Relaxed structures from a DFT study of Y on Al's site in GaAl7N8 (Cm)

They can include metastable forms and reference structures, such as a clean host or a free molecule. Learned potentials proposed many of the starting structures, and made any amorphous part.

A periodic cell (Al27Ga4N32Y, charge -4), relaxed in r2SCAN:
64
Lattice="-5.0094 -6.2314 -5.3961 5.0094 -6.2314 5.3961 -5.0098 -6.2314 5.3975" pbc="T T T"
Ga -4.912 -6.14 -5.237
Al -5.045 -7.813 -2.753
N -4.45 -9.405 -1.948
Al -2.582 -9.34 -1.877
Al -2.492 -6.305 -1.733
Al -2.455 -3.057 -1.732
N -4.344 -6.511 -1.645
N -2.759 -12.392 -0.052
Ga -4.87 -9.283 -0.053
N -6.807 -9.19 -0.084
N -2.232 -9.249 -0.107
Al -5.041 -6.276 0.034
Ga -0.021 -6.292 0.024
Al 0.013 -3.099 0.027
Al 0.064 -9.537 0.077
N -1.955 -6.222 0.07
N -1.888 -3.068 0.072
N -8.7 -10.88 0.557
Al -6.929 -10.929 0.821
Al -2.009 -10.901 0.814
N -4.931 -10.899 0.946
N 0.631 -7.867 0.896
Al -2.576 -7.788 0.915
Al -2.537 -4.65 0.921
N 0.58 -4.669 0.875
N 0.762 -1.703 0.941
N -4.434 -7.72 1.016
Y 0.268 -10.921 2.486
Al -0.089 -4.68 2.634
Al -5.042 -14.068 2.748
N -6.901 -14.029 2.691
N -1.95 -14.03 2.697
N -2.181 -10.927 2.704
N -1.959 -7.819 2.686
Al -0.066 -7.801 2.653
N -1.973 -4.668 2.708
Al -5.007 -10.916 2.762
Al -5.038 -7.769 2.755
N -6.949 -10.918 2.865
N 0.484 -6.215 3.399
Al 2.353 -6.213 3.53
N -4.464 -15.608 3.616
Al -2.552 -15.581 3.642
N -4.444 -12.515 3.597
Al -2.545 -12.476 3.586
Al -2.571 -9.373 3.568
N -4.475 -9.328 3.634
N -4.406 -6.25 3.593
N 0.71 -9.106 3.7
Al -2.497 -6.25 3.651
N -1.695 -6.406 5.308
N -1.934 -12.455 5.397
N -1.956 -9.405 5.36
Ga -0.028 -9.35 5.421
Al 0.27 -6.266 5.358
Al -2.49 -14.043 6.288
N 0.588 -10.962 6.323
Al -2.536 -10.918 6.279
Al -2.408 -7.804 6.268
Al 2.436 -7.722 6.316
N 0.56 -7.861 6.423
N -1.907 -13.989 8.104
N -1.923 -10.915 8.066
Al -0.017 -10.935 8.134

A periodic cell (Al27Ga4N32Y, charge -4, atomic moments summing to 1 μB), relaxed in r2SCAN:
64
Lattice="-5.0094 -6.2314 -5.3961 5.0094 -6.2314 5.3961 -5.0098 -6.2314 5.3975" pbc="T T T"
Al -5.041 -7.788 -2.756
N -4.41 -9.381 -1.927
Al -2.539 -9.357 -1.851
Al -2.49 -6.306 -1.723
Al -2.449 -3.053 -1.726
N -4.338 -6.499 -1.627
Ga -4.92 -9.291 -0.06
N -2.038 -9.299 -0.077
N -6.825 -9.19 -0.088
Ga -0.018 -6.277 0.032
Al -0.003 -3.073 0.025
Al -5.03 -6.286 0.055
N -1.952 -6.238 0.076
N -1.902 -3.091 0.078
Al -2.015 -11.014 0.814
Al -6.967 -10.916 0.824
N -4.929 -10.902 0.939
N 0.617 -7.868 0.892
Al -2.529 -7.824 0.919
Al -2.546 -4.67 0.937
N 0.581 -4.643 0.873
N 0.676 -1.608 0.902
N -4.393 -7.766 0.985
Y 0.269 -10.919 2.54
Al -0.058 -4.661 2.639
Al -5.057 -14.06 2.744
N -6.923 -14.031 2.694
N -1.943 -14.026 2.689
N -2.18 -10.921 2.706
Al -5.01 -7.787 2.73
N -1.916 -7.846 2.684
Al -0.034 -7.795 2.661
N -1.938 -4.658 2.71
Al -5.013 -10.916 2.757
N -6.958 -10.921 2.86
N 0.497 -6.203 3.409
N -4.305 -6.294 3.512
N -4.432 -15.578 3.583
Al -2.546 -15.574 3.625
N -4.45 -12.509 3.595
Al -2.548 -12.477 3.585
Al -2.578 -9.373 3.571
N -4.482 -9.336 3.632
Al -2.446 -6.266 3.618
Al 2.386 -6.211 3.554
N 0.719 -9.095 3.727
N -1.725 -6.38 5.317
Ga -4.967 -18.429 5.429
Al -4.994 -15.759 5.399
N -1.932 -12.459 5.397
N -1.989 -9.387 5.366
Ga -0.053 -9.372 5.44
Al 0.25 -6.282 5.363
N 2.221 -6.239 5.369
N -3.743 -17.038 6.003
Al -2.506 -14.04 6.287
N 0.576 -10.973 6.35
Al -2.541 -10.915 6.273
Al -2.466 -7.779 6.264
Al 2.384 -7.785 6.333
N 0.516 -7.876 6.425
N -1.943 -10.914 8.049
N -1.889 -13.989 8.098
Al -0.036 -10.955 8.208

A periodic cell (Al27Ga4N32Y, charge -3, atomic moments summing to 0.5 μB), relaxed in r2SCAN:
64
Lattice="-5.0094 -6.2314 -5.3961 5.0094 -6.2314 5.3961 -5.0098 -6.2314 5.3975" pbc="T T T"
Al -5.03 -7.841 -2.709
N -4.395 -9.41 -1.903
Al -2.523 -9.371 -1.846
Al -2.496 -6.308 -1.734
Al -2.448 -3.059 -1.736
N -4.352 -6.501 -1.649
N -1.991 -9.325 -0.076
N -6.827 -9.191 -0.092
Ga -4.924 -9.292 -0.044
Al -5.027 -6.288 0.04
Ga -0.013 -6.248 0.024
Al -0.001 -3.064 0.031
N -1.948 -6.246 0.063
N -1.896 -3.094 0.067
Al -2.08 -11.012 0.829
Al -6.977 -10.911 0.822
N -4.89 -10.905 0.94
Al -2.519 -7.831 0.913
N 0.631 -7.826 0.893
Al -2.533 -4.673 0.917
N 0.587 -4.625 0.889
N 0.666 -1.578 0.932
N -4.384 -7.759 0.99
Y 0.255 -10.91 2.524
Al -0.072 -4.673 2.649
Al -5.061 -14.057 2.746
N -6.926 -14.041 2.699
N -1.931 -14.026 2.681
N -2.16 -10.931 2.705
Al -5.018 -7.776 2.736
N -1.947 -7.83 2.693
Al -0.057 -7.803 2.654
N -1.958 -4.662 2.705
N -6.963 -10.925 2.841
Al -5.018 -10.914 2.757
N 0.482 -6.216 3.411
Al 2.358 -6.239 3.525
N -4.457 -15.595 3.596
Al -2.555 -15.577 3.621
N -4.443 -12.506 3.591
Al -2.545 -12.481 3.592
Al -2.579 -9.375 3.574
N -4.48 -9.328 3.637
Al -2.478 -6.252 3.632
N -4.384 -6.246 3.567
N 0.715 -9.107 3.71
N -1.736 -6.371 5.324
N 2.255 -6.251 5.341
Al -4.966 -15.679 5.444
N -1.924 -12.453 5.398
N -1.994 -9.383 5.375
Ga -0.055 -9.359 5.424
Al 0.249 -6.283 5.357
Ga -4.918 -18.507 5.479
N -3.759 -17.033 5.976
Al -2.495 -14.032 6.286
N 0.589 -10.969 6.315
Al -2.532 -10.916 6.287
Al -2.457 -7.777 6.276
Al 2.385 -7.796 6.321
N 0.521 -7.872 6.424
N -1.891 -14 8.089
N -1.912 -10.934 8.073
Al -0.008 -10.932 8.118

A periodic cell (Al27Ga4N32Y, charge -1, atomic moments summing to 0.6 μB), relaxed in r2SCAN:
64
Lattice="-5.0094 -6.2314 -5.3961 5.0094 -6.2314 5.3961 -5.0098 -6.2314 5.3975" pbc="T T T"
Al -5.017 -7.76 -2.743
N -4.388 -9.347 -1.871
Al -2.501 -9.348 -1.823
Al -2.45 -6.291 -1.757
Al -2.446 -3.064 -1.769
N -4.283 -6.474 -1.611
N -1.905 -9.355 -0.007
N -6.91 -9.304 -0.032
Ga -4.986 -9.311 -0.037
N -1.925 -6.24 0.046
Ga 0.003 -6.232 0.022
N -1.885 -3.121 0.038
Al 0.01 -3.141 0.017
Ga -0.051 -12.469 0.125
Al -4.989 -6.286 0.07
Al -7.413 -10.892 0.831
N -4.465 -10.924 0.895
Al -2.574 -10.918 0.879
Al -2.495 -7.807 0.926
N 0.614 -7.823 0.925
Al -2.506 -4.677 0.916
N 0.628 -4.658 0.923
N 0.683 -1.676 0.9
N -4.375 -7.792 0.989
Y 0.064 -10.974 2.631
N -6.878 -14.037 2.69
Al -5.005 -14.01 2.683
N -1.928 -14.037 2.706
N -6.962 -10.913 2.707
Al -5.011 -10.906 2.698
N -2.173 -10.882 2.701
Al -5.017 -7.777 2.736
N -1.903 -7.797 2.719
Al 0.001 -7.731 2.717
N -1.914 -4.677 2.709
Al -0.014 -4.648 2.69
N -4.419 -15.554 3.533
Al -2.522 -15.581 3.589
N -4.438 -12.473 3.577
Al -2.545 -12.48 3.591
N -4.483 -9.343 3.616
Al -2.584 -9.328 3.609
N -4.41 -6.245 3.6
Al -2.518 -6.234 3.617
N 0.58 -6.175 3.562
Al 2.476 -6.223 3.554
N 0.724 -9.109 3.69
Al -4.993 -15.536 5.313
N 2.958 -6.237 5.342
N -1.899 -12.467 5.39
N -1.935 -9.363 5.381
Ga 0.011 -9.322 5.431
N -1.86 -6.26 5.386
Al 0.029 -6.237 5.366
N -4.212 -17.016 5.998
Al -2.498 -14.026 6.294
Al -2.491 -10.909 6.293
N 0.612 -10.946 6.328
Al -2.472 -7.802 6.293
Al 2.502 -7.78 6.303
N 0.617 -7.731 6.336
N -1.887 -13.998 8.075
N -1.891 -10.904 8.083
Al 0.006 -10.923 8.12

A periodic cell (Al27Ga4N32Y, charge +1, atomic moments summing to 0.8 μB), relaxed in r2SCAN:
64
Lattice="-5.0094 -6.2314 -5.3961 5.0094 -6.2314 5.3961 -5.0098 -6.2314 5.3975" pbc="T T T"
Al -5.018 -7.885 -2.68
N -4.373 -9.402 -1.825
Al -2.482 -9.37 -1.807
Al -2.435 -6.302 -1.756
Al -2.44 -3.057 -1.758
N -4.31 -6.523 -1.62
N -1.968 -12.454 -0.002
N -1.908 -9.36 0.001
N -6.95 -9.322 -0.02
Ga -5.01 -9.348 -0.007
N -1.944 -6.245 0.047
Ga -0.001 -6.227 0.026
N -1.891 -3.112 0.041
Al -0.001 -3.116 0.032
Al -5.014 -6.297 0.09
Al -7.432 -10.908 0.84
N -4.467 -10.944 0.923
Al -2.578 -10.903 0.894
Al -2.497 -7.816 0.927
N 0.604 -7.837 0.929
Al -2.505 -4.668 0.915
N 0.617 -4.645 0.931
N 0.604 -1.568 0.938
N -4.383 -7.818 0.972
N -6.901 -14.048 2.691
Al -5.016 -14.015 2.684
N -1.9 -14.011 2.71
Y 0.111 -10.956 2.699
N -7.004 -10.917 2.712
Al -5.033 -10.906 2.718
N -2.105 -10.905 2.703
Al -5.018 -7.802 2.715
N -1.901 -7.807 2.715
Al -0.003 -7.729 2.715
N -1.907 -4.67 2.706
Al -0.011 -4.681 2.699
N -4.413 -15.561 3.536
N -4.378 -6.242 3.519
Al -2.517 -15.576 3.582
N -4.453 -12.474 3.583
Al -2.56 -12.478 3.612
N -4.477 -9.345 3.629
Al -2.577 -9.34 3.607
Al -2.487 -6.237 3.591
N 0.594 -6.194 3.597
Al 2.492 -6.222 3.586
N 0.707 -9.131 3.675
Al -5.013 -15.536 5.31
Ga -5.033 -6.263 5.326
N -1.911 -12.468 5.399
N -1.971 -9.35 5.395
Ga -0.021 -9.314 5.439
N -1.894 -6.258 5.385
Al 0.001 -6.242 5.384
N -4.292 -17.09 6.011
Al -2.504 -14.021 6.308
Al -2.499 -10.911 6.304
N 0.605 -10.944 6.294
Al -2.508 -7.789 6.301
Al 2.505 -7.784 6.311
N 0.619 -7.734 6.33
N -1.889 -13.995 8.091
N -1.887 -10.915 8.091
Al 0.008 -10.907 8.083

A periodic cell (Al55Ga8N64Y), relaxed in r2SCAN:
128
Lattice="-10.0192 -6.2314 0.0014 10.0192 -6.2314 -0.0014 -0.0004 -6.2314 10.7936" pbc="T T T"
Al 0.004 -9.349 0
N -6.909 -6.231 0.01
N 3.101 -6.232 -0.001
Ga 10.011 -6.231 0.001
Al 0.004 -3.113 0
Al -2.522 -10.898 0.896
N 0.617 -10.874 0.927
Al 2.516 -10.859 0.854
Al -7.504 -7.836 0.855
N -4.365 -7.759 0.896
Al -2.485 -7.793 0.893
N 0.611 -7.822 0.926
Al 2.511 -7.779 0.904
N 5.609 -7.758 0.915
Al 7.497 -7.796 0.895
N -4.365 -4.703 0.895
Al -2.485 -4.671 0.893
Al 2.511 -4.683 0.904
N 5.609 -4.704 0.915
N 0.611 -4.639 0.926
N 0.617 -1.587 0.926
N 3.205 -10.674 2.563
N -6.814 -8.021 2.563
N -1.94 -10.881 2.684
Al -0.062 -10.883 2.688
Al 5.055 -10.844 2.661
Al -4.965 -7.851 2.662
N -1.917 -7.787 2.704
Al -0.011 -7.787 2.702
Al 5.013 -7.777 2.702
N 8.08 -7.814 2.682
Al 9.958 -7.811 2.686
N 3.113 -7.738 2.697
N -1.917 -4.677 2.704
Al -0.011 -4.676 2.702
N 3.113 -4.726 2.696
Al 5.014 -4.686 2.702
Al -2.471 -12.463 3.596
N 0.352 -12.463 3.604
Y 2.559 -12.463 3.595
Al -7.493 -9.419 3.575
N -4.402 -9.367 3.611
Al -2.518 -9.349 3.601
N 0.62 -9.348 3.557
Al 2.526 -9.276 3.574
N 5.618 -9.328 3.61
Al 7.502 -9.346 3.6
N -4.467 -6.232 3.555
Al -2.53 -6.232 3.596
N 0.578 -6.231 3.599
Al 2.484 -6.231 3.597
N 5.646 -6.231 3.563
N 0.62 -3.115 3.557
Ga 0.002 -15.573 5.397
N -1.953 -12.463 5.427
Al -0.066 -12.462 5.427
N -1.949 -9.354 5.397
Ga 0.002 -9.35 5.397
N 3.096 -9.354 5.394
N -6.923 -9.34 5.395
Al -5.009 -9.347 5.399
Al 5.01 -9.346 5.398
N 8.071 -9.34 5.396
N -1.921 -6.231 5.394
Al -0.009 -6.231 5.395
N 3.046 -6.231 5.394
Ga 5.006 -6.231 5.391
Ga 5.05 -12.462 5.462
N 3.14 -12.463 5.666
Al -2.524 -14.023 6.312
N 0.612 -13.983 6.322
Al -7.516 -10.905 6.303
N -4.413 -10.87 6.324
Al -2.525 -10.903 6.312
N 0.612 -10.941 6.321
N 5.647 -10.851 6.332
Al 7.53 -10.898 6.307
N -4.372 -7.842 6.333
Al -2.49 -7.796 6.308
N 0.608 -7.753 6.32
Al 2.504 -7.789 6.302
N 5.606 -7.823 6.322
N 0.608 -4.708 6.32
Al 2.509 -14.044 6.373
Al 2.509 -10.881 6.373
N -1.902 -14.019 8.099
Al -0.005 -14.019 8.101
N 3.117 -14.045 8.138
N -6.916 -10.904 8.098
Al -5.015 -10.903 8.099
N -1.902 -10.907 8.099
Al -0.005 -10.906 8.101
N 3.117 -10.881 8.138
Al 5.013 -10.895 8.105
N 8.125 -10.911 8.099
Al -5.006 -7.799 8.106
N -1.895 -7.784 8.1
Al 0 -7.784 8.101
N 3.103 -7.791 8.097
Al 5.005 -7.79 8.098
Al 0 -4.678 8.101
N 0.629 -12.462 8.949
Al -2.486 -15.58 8.994
N 0.586 -15.58 8.992
Al 2.487 -15.582 8.985
Al -7.499 -12.463 8.996
N -4.42 -12.463 8.99
Al -2.515 -12.463 8.988
Al 2.528 -12.463 8.996
N 5.599 -12.463 8.989
Al 7.504 -12.463 8.988
N -4.378 -9.353 8.955
Al -2.486 -9.346 8.994
N 0.586 -9.344 8.992
Al 2.487 -9.344 8.985
N 5.642 -9.341 8.954
N 0.626 -6.231 8.961
N -1.898 -15.582 10.792
N 3.05 -15.551 10.753
Al -4.994 -12.462 10.792
N -1.94 -12.463 10.784
Ga 0.009 -12.462 10.785
Al 5.002 -12.462 10.789
N 8.055 -12.463 10.791
N 3.049 -9.375 10.753
Ga -5.019 -9.346 10.781
N -1.898 -9.344 10.792
Ga 5 -9.347 10.78

A periodic cell (Al27Ga4N32Y), relaxed in HSE06:
64
Lattice="-5.0094 -6.2314 -5.3961 5.0094 -6.2314 5.3961 -5.0098 -6.2314 5.3975" pbc="T T T"
Al -5.076 -7.804 -2.707
Al -2.477 -9.406 -1.819
N -4.378 -9.329 -1.841
N -4.651 -6.23 -1.795
Y -2.445 -6.23 -1.801
Ga -10.01 -12.461 0.002
N -6.916 -12.462 0.028
Al -5.007 -12.461 0.002
N -6.953 -9.3 -0.032
Ga -5.009 -9.331 -0.01
N -1.903 -9.33 -0.003
N -1.903 -3.129 -0.003
Ga 0.042 -6.23 0.063
N -1.87 -6.23 0.273
N -4.378 -10.927 0.883
Al -2.502 -10.899 0.878
N 0.612 -10.873 0.926
Al -7.502 -10.85 0.857
N -4.399 -7.752 0.929
N 0.627 -7.84 0.942
N 0.627 -4.62 0.943
N 0.612 -1.588 0.926
Al -2.497 -7.809 0.985
Al -2.497 -4.651 0.985
N -6.812 -14.245 2.566
N -6.812 -10.678 2.566
Al -4.958 -14.077 2.661
N -1.958 -14.033 2.677
N -1.958 -10.89 2.676
Al -0.066 -10.887 2.689
Al -4.958 -10.846 2.661
Al -5.006 -7.774 2.713
Al 0.003 -7.797 2.715
Al 0.004 -4.664 2.716
N -1.889 -7.812 2.76
N -1.889 -4.648 2.76
N -4.404 -15.601 3.611
Al -2.52 -15.568 3.6
N -4.464 -12.462 3.556
Al -2.505 -12.461 3.59
Al -2.52 -9.355 3.6
N 0.631 -9.362 3.555
N -4.403 -9.322 3.611
Al 2.533 -9.286 3.577
N -4.368 -6.23 3.569
Al -2.475 -6.23 3.614
N 0.587 -6.23 3.598
Al 2.491 -6.23 3.601
Al -5.005 -15.574 5.402
N -1.961 -12.461 5.412
Al -0.065 -12.462 5.424
N -1.943 -9.391 5.365
Ga 0.001 -9.361 5.386
Al -5.004 -9.349 5.401
N 3.069 -6.23 5.391
Al -2.502 -14.017 6.318
Al -2.502 -10.907 6.318
N 0.61 -10.94 6.325
Al -2.494 -7.842 6.253
N 0.631 -7.764 6.279
Al 2.507 -7.792 6.274
N -1.891 -13.971 8.105
N -1.891 -10.953 8.104
Al 0.003 -10.917 8.11

A periodic cell (Al27Ga4N32Y, charge +1, net moment 1 μB), relaxed in HSE06:
64
Lattice="-5.0094 -6.2314 -5.3961 5.0094 -6.2314 5.3961 -5.0098 -6.2314 5.3975" pbc="T T T"
Al -5.093 -7.79 -2.7
Al -2.525 -9.473 -1.757
N -4.393 -9.319 -1.834
Y -2.395 -6.296 -1.845
N -4.59 -6.232 -1.795
N -6.92 -12.451 0.041
Al -5.006 -12.447 0.004
N -1.949 -12.444 -0.002
Ga -0.003 -12.444 0.003
N -6.96 -9.302 -0.019
Ga -5.02 -9.321 0.01
N -1.909 -9.313 0.005
Al 0.004 -9.334 0.016
N -1.907 -3.116 0.001
Al -0.007 -3.114 0.006
Ga 0.032 -6.22 0.077
N -1.895 -6.218 0.222
N -4.382 -10.918 0.896
Al -2.503 -10.891 0.899
N 0.606 -10.864 0.931
Al -7.518 -10.842 0.872
N 0.622 -7.827 0.943
N -4.402 -7.742 0.936
N 0.627 -4.612 0.943
N 0.604 -1.577 0.935
Al -2.509 -7.79 0.991
Al -2.503 -4.641 0.969
N -6.768 -14.378 2.497
N -6.838 -10.71 2.603
Al -4.846 -14.079 2.662
N -1.976 -14.022 2.685
N -1.949 -10.889 2.691
Al -0.048 -10.889 2.7
Al -4.968 -10.831 2.67
Al -5.011 -7.77 2.719
Al 0.001 -7.785 2.719
Al -0.008 -4.661 2.712
N -1.892 -7.797 2.761
N -1.896 -4.645 2.75
N -4.402 -15.603 3.62
Al -2.51 -15.572 3.609
N -4.49 -12.461 3.557
Al -2.506 -12.45 3.602
N -4.402 -9.318 3.62
Al -2.518 -9.348 3.592
N 0.625 -9.35 3.556
Al 2.522 -9.289 3.588
N -4.372 -6.226 3.576
Al -2.48 -6.218 3.611
N 0.585 -6.216 3.603
Al 2.483 -6.236 3.606
N -1.955 -12.459 5.411
Al -0.05 -12.456 5.419
N -1.938 -9.389 5.372
Ga 0.012 -9.361 5.382
Al -2.535 -7.83 6.167
Al -2.502 -14.009 6.322
Al -2.504 -10.912 6.312
N 0.609 -10.934 6.328
N 0.633 -7.757 6.273
Al 2.517 -7.783 6.269
N -1.896 -13.971 8.109
N -1.887 -10.939 8.1
Al 0.014 -10.918 8.109

A periodic cell (Al27Ga4N32Y, charge -2), relaxed in HSE06:
64
Lattice="-5.0094 -6.2314 -5.3961 5.0094 -6.2314 5.3961 -5.0098 -6.2314 5.3975" pbc="T T T"
Al -5.014 -7.805 -2.728
N -4.368 -9.355 -1.885
Al -2.473 -9.403 -1.835
N -4.566 -6.242 -1.805
Y -2.293 -6.277 -1.729
Ga -4.997 -9.326 -0.056
N -6.917 -12.456 0.023
Al -5.003 -12.467 0.037
N -1.937 -12.464 0.009
Ga -10.002 -12.446 0.002
N -6.93 -9.295 -0.024
N -1.943 -9.343 0.003
N -1.904 -3.118 0.016
N -2.053 -6.177 0.414
N -4.371 -10.894 0.83
Al -2.491 -10.902 0.893
Al -7.508 -10.839 0.861
N 0.617 -10.84 0.891
N -4.42 -7.773 0.941
N 0.594 -4.727 0.877
N 0.605 -1.606 0.884
Al -2.52 -7.81 1.007
Al -2.544 -4.598 1.039
N 0.721 -7.891 1.077
N -6.847 -14.279 2.496
Al -4.922 -10.806 2.608
N -6.796 -10.675 2.57
N -1.887 -14.039 2.678
N -1.848 -10.85 2.657
Al 0.023 -10.879 2.681
Al -4.995 -7.769 2.725
Al 0.014 -4.705 2.66
Al -4.99 -14.01 2.84
N -1.874 -7.819 2.783
Al 0.023 -7.811 2.763
N -1.866 -4.629 2.791
N -4.232 -12.326 3.324
N -4.352 -15.635 3.591
Al -2.491 -15.552 3.61
Al -2.41 -12.429 3.551
Al -2.499 -9.371 3.591
N 0.653 -9.368 3.614
N -4.384 -9.306 3.599
Al 2.543 -9.291 3.597
N -4.359 -6.222 3.563
Al -2.463 -6.217 3.602
N 0.589 -6.236 3.63
Al 2.487 -6.235 3.62
Ga -5.101 -12.764 5.28
Al -5.033 -15.441 5.352
N -1.898 -12.474 5.399
Al 0.005 -12.454 5.418
Al -5.001 -9.412 5.394
N -1.965 -9.415 5.354
Ga -0.023 -9.336 5.435
Al -2.509 -7.851 6.221
Al -2.455 -14.01 6.342
Al -2.538 -10.952 6.291
N 0.569 -10.911 6.35
N 0.616 -7.763 6.333
Al 2.492 -7.785 6.307
N -1.862 -13.968 8.142
N -1.908 -10.97 8.101
Al -0.01 -10.906 8.115

A periodic cell (Al27Ga4N32Y, charge -1, net moment 1 μB), relaxed in HSE06:
64
Lattice="-5.0094 -6.2314 -5.3961 5.0094 -6.2314 5.3961 -5.0098 -6.2314 5.3975" pbc="T T T"
Al -5.035 -7.801 -2.714
N -4.369 -9.344 -1.859
Al -2.47 -9.409 -1.833
Y -2.318 -6.29 -1.757
N -4.577 -6.241 -1.798
N -6.914 -12.459 0.021
Al -5.003 -12.467 0.02
Ga -10.002 -12.449 -0.001
N -6.933 -9.3 -0.022
Ga -4.992 -9.331 -0.027
N -1.927 -9.339 -0.001
Ga -0.011 -6.338 -0.004
N -1.899 -3.121 0.007
N -1.925 -6.187 0.366
N -4.368 -10.919 0.868
Al -2.489 -10.903 0.883
Al -7.504 -10.848 0.863
N 0.614 -10.847 0.903
N -4.396 -7.758 0.933
N 0.621 -4.669 0.912
N 0.606 -1.594 0.902
N 0.676 -7.85 0.995
Al -2.494 -7.804 0.992
Al -2.515 -4.615 1.018
N -6.834 -14.293 2.491
Al -4.939 -10.826 2.641
N -6.8 -10.688 2.572
Al -4.987 -14.063 2.744
N -1.92 -14.029 2.682
N -1.896 -10.883 2.664
Al -0.006 -10.893 2.686
Al -4.993 -7.772 2.717
Al 0.02 -7.803 2.733
Al 0.015 -4.683 2.691
N -1.875 -7.817 2.768
N -1.871 -4.634 2.78
N -4.373 -12.393 3.492
N -4.369 -15.622 3.6
Al -2.497 -15.558 3.61
Al -2.465 -12.445 3.577
Al -2.501 -9.368 3.585
N 0.647 -9.362 3.579
N -4.387 -9.315 3.604
Al 2.543 -9.297 3.587
N -4.357 -6.228 3.564
Al -2.462 -6.223 3.605
N 0.593 -6.235 3.614
Al 2.494 -6.238 3.608
N -1.947 -9.409 5.344
Al -5.023 -15.502 5.37
N -1.923 -12.467 5.405
Al -0.023 -12.459 5.413
Al -4.999 -9.376 5.396
Ga -0.005 -9.346 5.408
N 3.075 -6.233 5.395
Al -2.507 -7.852 6.216
Al -2.471 -14.013 6.329
Al -2.509 -10.925 6.305
N 0.598 -10.926 6.334
N 0.63 -7.762 6.315
Al 2.508 -7.788 6.292
N -1.871 -13.976 8.121
N -1.891 -10.969 8.102
Al 0.005 -10.914 8.11

A periodic cell (Al27Ga4N32Y, charge +1, net moment 1 μB), relaxed in HSE06:
64
Lattice="-5.0094 -6.2314 -5.3961 5.0094 -6.2314 5.3961 -5.0098 -6.2314 5.3975" pbc="T T T"
Al -5.055 -7.802 -2.718
N -4.377 -9.335 -1.854
Al -2.483 -9.404 -1.835
N -4.593 -6.232 -1.801
Y -2.387 -6.232 -1.699
N -6.912 -12.464 0.013
N -6.953 -9.315 -0.033
Ga -5.01 -9.344 -0.028
N -1.9 -9.332 -0.02
N -1.9 -3.132 -0.02
N -1.81 -6.232 0.438
Al -7.509 -10.869 0.852
N -4.375 -10.93 0.876
Al -2.497 -10.913 0.867
N 0.611 -10.873 0.912
N -4.399 -7.753 0.91
N 0.629 -7.846 0.932
N 0.629 -4.619 0.932
N 0.611 -1.591 0.912
Al -2.529 -7.9 1.017
Al -2.529 -4.564 1.017
N -6.829 -14.204 2.575
Al -4.962 -14.082 2.645
Al -4.962 -10.845 2.645
N -6.829 -10.723 2.576
N -1.944 -14.033 2.667
N -1.944 -10.894 2.667
Al -0.045 -10.894 2.678
Al -5.006 -7.774 2.705
Al 0.018 -7.795 2.712
Al 0.018 -4.669 2.712
N -1.879 -7.809 2.752
N -1.879 -4.655 2.752
N -4.474 -12.464 3.548
N 0.632 -9.361 3.542
N -4.402 -15.6 3.593
Al -2.517 -15.559 3.599
Al -2.496 -12.464 3.569
Al -2.517 -9.368 3.599
N -4.402 -9.327 3.593
Al 2.526 -9.291 3.562
N -4.366 -6.232 3.554
Al -2.479 -6.232 3.614
N 0.594 -6.232 3.588
Al 2.497 -6.232 3.587
Al -4.999 -15.584 5.385
Ga -4.847 -12.464 5.443
N -1.963 -12.464 5.395
Al -0.069 -12.464 5.405
N -1.944 -9.381 5.363
Ga -0.001 -9.352 5.368
Al -4.999 -9.344 5.385
Ga -4.999 -6.232 5.385
Al 0.005 -6.232 5.387
N 3.073 -6.232 5.375
Al -2.499 -7.827 6.248
Al -2.487 -14.026 6.309
Al -2.487 -10.901 6.309
N 0.611 -10.943 6.306
N 0.635 -7.766 6.272
Al 2.512 -7.783 6.263
N -1.889 -13.981 8.09
N -1.889 -10.946 8.09
Al 0.004 -10.922 8.101

A periodic cell (Al27Ga4N32Y, charge +1, net moment 1 μB), relaxed in DD-RSH-CAM:
64
Lattice="-5.0094 -6.2314 -5.3961 5.0094 -6.2314 5.3961 -5.0098 -6.2314 5.3975" pbc="T T T"
Al -5.05 -7.801 -2.718
N -4.377 -9.334 -1.851
Al -2.483 -9.404 -1.836
N -4.595 -6.232 -1.794
Y -2.39 -6.232 -1.725
N -6.911 -12.464 0.01
N -6.953 -9.32 -0.031
Ga -5.011 -9.346 -0.027
N -1.904 -9.325 -0.017
N -1.904 -3.139 -0.017
N -1.818 -6.232 0.407
Al -7.51 -10.87 0.858
N -4.372 -10.931 0.876
Al -2.495 -10.913 0.868
N 0.61 -10.875 0.911
N -4.402 -7.754 0.91
N 0.634 -7.847 0.932
N 0.634 -4.618 0.932
N 0.61 -1.589 0.912
Al -2.535 -7.892 1.017
Al -2.535 -4.572 1.017
N -6.826 -14.204 2.58
Al -4.96 -14.079 2.643
Al -4.96 -10.848 2.643
N -6.826 -10.724 2.58
N -1.94 -14.035 2.668
N -1.94 -10.892 2.667
Al -0.041 -10.895 2.678
Al -5.005 -7.775 2.707
N -1.883 -7.812 2.748
Al 0.015 -7.801 2.707
N -1.883 -4.653 2.748
Al 0.015 -4.663 2.707
N -4.466 -12.464 3.549
N 0.632 -9.362 3.545
N -4.402 -15.597 3.594
Al -2.516 -15.56 3.603
Al -2.486 -12.464 3.568
Al -2.516 -9.367 3.603
N -4.402 -9.33 3.594
Al 2.527 -9.292 3.56
N -4.367 -6.232 3.552
Al -2.481 -6.232 3.609
N 0.589 -6.232 3.581
Al 2.493 -6.232 3.587
Al -4.997 -15.584 5.39
Ga -4.837 -12.464 5.445
N -1.974 -12.464 5.403
Al -0.078 -12.464 5.41
N -1.944 -9.376 5.365
Al -4.997 -9.343 5.39
Ga -0.002 -9.349 5.37
Ga -4.998 -6.232 5.385
Al 0.007 -6.232 5.385
N 3.071 -6.232 5.375
Al -2.488 -14.036 6.314
Al -2.488 -10.891 6.314
N 0.608 -10.942 6.306
Al -2.501 -7.825 6.254
N 0.637 -7.764 6.272
Al 2.514 -7.782 6.264
N -1.886 -13.98 8.094
N -1.886 -10.947 8.094
Al 0.004 -10.921 8.103
